Relaxed surfaces of Ca5Al5Sb (P-6m2)

Miller indices refer to the conventional cell with roughly a = 5.5 Å, c = 10.3 Å. A slab's termination, or an adsorbate's site, needn't be the most stable one. Unless it was free, the lattice is the bulk crystal's, which may come from another functional.

A (0001) slab (10 Al, 10 Ca and 2 Sb atoms), relaxed in r2SCAN with the first 11 atoms held:
22
Lattice="5.5581 0 0 -2.779 4.8134 0 0 0 33.6707" pbc="T T F"
Ca 0 3.209 12.384
Al 0 0 12.705
Ca 2.779 1.604 13.648
Ca 0 0 15.773
Sb 0 3.209 15.773
Ca 2.779 1.604 17.898
Al 0 0 18.84
Ca 0 3.209 19.162
Al 1.428 0.825 20.967
Al 4.13 0.825 20.967
Al 2.779 3.164 20.967
Ca 2.779 1.604 7.62
Al 0 0 8.286
Ca 0 3.209 8.915
Al 1.417 0.818 10.563
Al 4.141 0.818 10.563
Al 2.779 3.177 10.563
Ca 0 3.209 22.733
Al 0 0 23.093
Ca 2.779 1.604 24.271
Sb 0 3.209 25.935
Ca 0 0 26.252
